Relaxed structures: P6/mmm VB2(10-11) on Pm-3m LaPd3(111)

8 cells of VB2(10-11) on 3 of LaPd3(111), with [1-210] along [10-1]; the film is strained by −0.9% and −3.1% in the plane and +0.9% along its normal. The learned potential PET-MAD placed the film on the substrate, for up to three pairs of terminations. DFT then relaxed up to 6 Å on each side of the interface, with the rest of the substrate held and the rest of the film rigid, and the same atoms of each slab alone.

The interface (96 B, 15 La, 45 Pd and 48 V atoms), relaxed in r2SCAN+rVV10:
204
Lattice="5.9167 0 0 -2.9584 15.3721 0 0 0 35.84" pbc="T T F"
La -0.003 3.428 6.713
La 2.956 8.552 6.713
La -0.003 13.676 6.713
Pd 1.499 0.871 6.943
Pd 4.416 0.872 6.945
Pd 2.961 3.404 6.946
Pd 1.458 5.996 6.945
Pd 4.458 5.995 6.943
Pd 0.002 8.528 6.946
Pd -1.5 11.12 6.945
Pd 1.499 11.119 6.943
Pd 2.961 13.652 6.946
La 0.001 0.003 9.269
Pd 1.448 2.583 9.252
Pd 4.473 2.587 9.254
Pd 0 5.091 9.254
La 2.959 5.127 9.269
Pd 1.514 7.711 9.254
Pd 4.406 7.708 9.252
Pd 2.959 10.215 9.254
La 0.001 10.251 9.269
Pd -1.444 12.835 9.254
Pd 1.448 12.832 9.252
Pd 0 15.339 9.254
Pd 0 1.708 11.672
La 2.958 1.708 11.672
Pd 1.479 4.27 11.672
Pd 4.438 4.27 11.672
La 0 6.832 11.672
Pd 2.958 6.832 11.672
Pd -1.479 9.394 11.672
Pd 1.479 9.394 11.672
Pd 0 11.956 11.672
La 2.958 11.956 11.672
Pd -1.479 14.518 11.672
Pd 1.479 14.518 11.672
Pd 1.482 0.866 14.043
Pd 4.432 0.866 14.044
Pd 2.957 3.423 14.028
La -0.002 3.411 14.057
Pd 1.473 6.011 14.071
Pd 4.441 6.012 14.071
Pd -0.001 8.505 14.13
La 2.957 8.558 14.148
Pd -1.497 11.105 14.1
Pd 1.496 11.106 14.1
Pd 2.956 13.623 14.087
La -0.002 13.661 14.075
La 2.957 5.025 16.32
Pd -0.001 5.194 16.398
La -0.001 10.268 16.415
La 2.957 15.344 16.377
Pd 2.957 0.169 16.452
Pd 1.53 2.577 16.484
Pd 4.383 2.576 16.485
Pd -1.531 12.771 16.602
Pd 1.529 12.771 16.601
Pd 2.958 10.266 16.711
Pd 1.47 7.634 16.759
Pd 4.443 7.634 16.759
B 1.451 3.92 18.542
B 4.46 3.92 18.543
B 2.956 7.811 18.534
B 2.956 0.127 18.58
B -0.002 7.829 18.566
B -1.484 11.636 18.555
B 1.479 11.636 18.555
B -0.003 0.162 18.869
V -0.002 13.261 19.035
V 1.48 1.73 19.114
V 4.434 1.73 19.115
B 2.956 3.38 19.119
V -0.002 5.553 19.084
V 2.957 5.572 19.146
V -1.494 9.416 19.116
V 1.49 9.415 19.116
B 2.956 11.055 19.15
V 2.956 13.26 19.103
B -0.002 3.363 19.188
B 1.474 7.219 19.158
B 4.439 7.219 19.158
B -0.002 11.059 19.167
B -1.47 14.903 19.152
B 1.466 14.903 19.153
B -0.003 2.335 20.624
B 2.956 2.34 20.607
B 1.472 6.176 20.603
B 4.439 6.176 20.604
B -0.003 10.018 20.601
B 2.955 10.022 20.608
B -1.476 13.859 20.603
B 1.471 13.86 20.604
V -0.002 0.13 21.015
V 2.957 0.132 20.978
V 1.479 3.983 20.965
V 4.435 3.983 20.964
V -0.002 7.822 20.96
V 2.956 7.82 20.968
V -1.478 11.667 20.952
V 1.474 11.667 20.953
B 1.48 1.782 21.288
B 4.431 1.782 21.288
B -0.002 5.621 21.278
B 2.956 5.63 21.287
B -1.482 9.463 21.284
B 1.478 9.463 21.283
B -0.002 13.302 21.263
B 2.956 13.303 21.281
B 1.479 0.683 22.605
B 4.431 0.683 22.605
B -0.004 4.525 22.596
B 2.955 4.525 22.597
B -1.483 8.367 22.596
B 1.476 8.366 22.596
B -0.003 12.208 22.589
B 2.955 12.209 22.593
V -0.004 2.331 22.95
V 2.955 2.331 22.943
V 1.476 6.173 22.943
V 4.434 6.173 22.943
V -0.004 10.016 22.94
V 2.955 10.02 22.938
V -1.481 13.86 22.943
V 1.473 13.86 22.943
B -0.003 0.131 23.254
B 2.955 0.131 23.254
B 1.476 3.974 23.254
B 4.434 3.974 23.254
B -0.003 7.817 23.254
B 2.955 7.817 23.254
B -1.482 11.66 23.254
B 1.476 11.66 23.254
B 1.476 2.885 24.574
B 4.434 2.885 24.574
B -0.003 6.728 24.574
B 2.955 6.728 24.574
B -1.482 10.571 24.574
B 1.476 10.571 24.574
B -0.003 14.414 24.574
B 2.955 14.414 24.574
V 1.476 0.692 24.903
V 4.434 0.692 24.903
V -0.003 4.535 24.903
V 2.955 4.535 24.903
V -1.482 8.378 24.903
V 1.476 8.378 24.903
V -0.003 12.221 24.903
V 2.955 12.221 24.903
B -0.003 2.346 25.226
B 2.955 2.346 25.226
B 1.476 6.189 25.226
B 4.434 6.189 25.226
B -0.003 10.032 25.226
B 2.955 10.032 25.226
B -1.483 13.875 25.226
B 1.476 13.875 25.226
B -0.003 1.261 26.547
B 2.956 1.261 26.547
B 1.476 5.104 26.547
B 4.435 5.104 26.547
B -0.003 8.947 26.547
B 2.956 8.947 26.547
B -1.482 12.79 26.547
B 1.476 12.79 26.547
V 1.477 2.908 26.836
V 4.435 2.908 26.836
V -0.002 6.751 26.836
V 2.956 6.751 26.836
V -1.481 10.594 26.836
V 1.477 10.594 26.836
V -0.002 14.437 26.836
V 2.956 14.437 26.836
B 1.477 0.706 27.213
B 4.435 0.706 27.213
B -0.003 4.549 27.213
B 2.956 4.549 27.213
B -1.482 8.392 27.213
B 1.477 8.392 27.213
B -0.002 12.235 27.213
B 2.956 12.235 27.213
V -0.003 1.34 28.718
V 2.956 1.34 28.718
B -0.003 3.535 28.729
B 2.955 3.535 28.729
V 1.476 5.183 28.718
V 4.435 5.183 28.718
B 1.476 7.378 28.729
B 4.434 7.378 28.729
V -0.003 9.026 28.718
V 2.956 9.026 28.718
B -0.003 11.222 28.729
B 2.955 11.222 28.729
V -1.482 12.869 28.718
V 1.476 12.869 28.718
B -1.482 15.065 28.729
B 1.476 15.065 28.729
B 1.477 2.916 29.167
B 4.436 2.916 29.167
B -0.002 6.759 29.167
B 2.957 6.759 29.167
B -1.481 10.602 29.167
B 1.477 10.602 29.167
B -0.002 14.445 29.167
B 2.956 14.445 29.167

The strained slab of P6/mmm VB2(10-11) alone (96 B and 48 V atoms), relaxed in r2SCAN+rVV10:
144
Lattice="5.9167 0 0 -2.9584 15.3721 0 0 0 24" pbc="T T F"
B -0.001 0.138 6.757
B 2.957 0.138 6.756
B 1.478 3.982 6.756
B 4.436 3.981 6.756
B -0.001 7.825 6.756
B 2.957 7.825 6.756
B -1.48 11.668 6.756
B 1.478 11.668 6.757
B -0.001 3.36 7.13
B 2.957 3.36 7.129
B 1.478 7.203 7.13
B 4.436 7.203 7.13
B -0.001 11.046 7.129
B 2.957 11.046 7.13
B -1.48 14.889 7.129
B 1.478 14.889 7.13
V 1.478 1.727 7.185
V 4.437 1.727 7.185
V -0.001 5.57 7.185
V 2.958 5.57 7.185
V -1.48 9.413 7.185
V 1.478 9.413 7.185
V -0.001 13.256 7.185
V 2.958 13.256 7.185
B -0.001 2.354 8.68
B 2.957 2.354 8.68
B 1.478 6.197 8.68
B 4.436 6.197 8.68
B -0.001 10.04 8.68
B 2.957 10.04 8.681
B -1.48 13.883 8.68
B 1.478 13.883 8.68
V -0.001 0.145 9.054
V 2.958 0.145 9.054
V 1.479 3.989 9.054
V 4.437 3.989 9.054
V -0.001 7.832 9.054
V 2.958 7.832 9.054
V -1.48 11.675 9.053
V 1.479 11.675 9.054
B 1.478 1.79 9.361
B 4.437 1.79 9.361
B -0.001 5.633 9.361
B 2.958 5.633 9.361
B -1.48 9.476 9.361
B 1.478 9.476 9.361
B -0.001 13.319 9.361
B 2.958 13.319 9.361
B 1.477 0.694 10.676
B 4.436 0.694 10.676
B -0.002 4.537 10.676
B 2.956 4.537 10.676
B -1.481 8.38 10.676
B 1.477 8.38 10.676
B -0.002 12.223 10.676
B 2.956 12.223 10.676
V -0.002 2.341 11.019
V 2.956 2.341 11.019
V 1.477 6.184 11.019
V 4.435 6.184 11.019
V -0.002 10.027 11.019
V 2.956 10.027 11.019
V -1.482 13.87 11.019
V 1.477 13.87 11.019
B -0.002 0.143 11.334
B 2.957 0.143 11.334
B 1.478 3.986 11.334
B 4.436 3.986 11.334
B -0.002 7.829 11.334
B 2.957 7.829 11.334
B -1.481 11.672 11.334
B 1.478 11.672 11.334
B 1.478 2.897 12.654
B 4.436 2.897 12.654
B -0.002 6.74 12.654
B 2.957 6.74 12.654
B -1.481 10.583 12.654
B 1.477 10.583 12.654
B -0.002 14.426 12.654
B 2.957 14.426 12.654
V 1.478 0.704 12.984
V 4.436 0.704 12.984
V -0.002 4.546 12.984
V 2.957 4.546 12.984
V -1.481 8.389 12.984
V 1.478 8.389 12.984
V -0.002 12.232 12.984
V 2.957 12.232 12.984
B -0.002 2.358 13.307
B 2.956 2.358 13.307
B 1.477 6.201 13.307
B 4.436 6.201 13.307
B -0.002 10.044 13.307
B 2.956 10.044 13.307
B -1.481 13.887 13.307
B 1.477 13.887 13.307
B -0.001 1.273 14.627
B 2.957 1.273 14.627
B 1.478 5.116 14.627
B 4.436 5.116 14.627
B -0.001 8.959 14.627
B 2.957 8.959 14.627
B -1.48 12.802 14.627
B 1.478 12.802 14.627
V 1.478 2.92 14.916
V 4.437 2.92 14.916
V -0.001 6.763 14.916
V 2.958 6.763 14.916
V -1.48 10.606 14.916
V 1.478 10.606 14.916
V -0.001 14.449 14.916
V 2.958 14.449 14.916
B 1.478 0.718 15.294
B 4.437 0.718 15.294
B -0.001 4.561 15.294
B 2.957 4.561 15.294
B -1.48 8.404 15.294
B 1.478 8.404 15.294
B -0.001 12.247 15.294
B 2.957 12.247 15.294
V -0.001 1.352 16.799
V 2.957 1.352 16.799
B -0.002 3.547 16.809
B 2.957 3.547 16.809
V 1.478 5.195 16.799
V 4.436 5.195 16.799
B 1.477 7.39 16.809
B 4.436 7.39 16.809
V -0.001 9.038 16.799
V 2.957 9.038 16.799
B -0.002 11.233 16.809
B 2.957 11.233 16.809
V -1.481 12.881 16.799
V 1.478 12.881 16.799
B -1.481 15.076 16.809
B 1.477 15.076 16.809
B 1.479 2.928 17.247
B 4.437 2.928 17.247
B 0 6.771 17.247
B 2.958 6.771 17.247
B -1.48 10.614 17.247
B 1.479 10.614 17.247
B 0 14.457 17.247
B 2.958 14.457 17.247
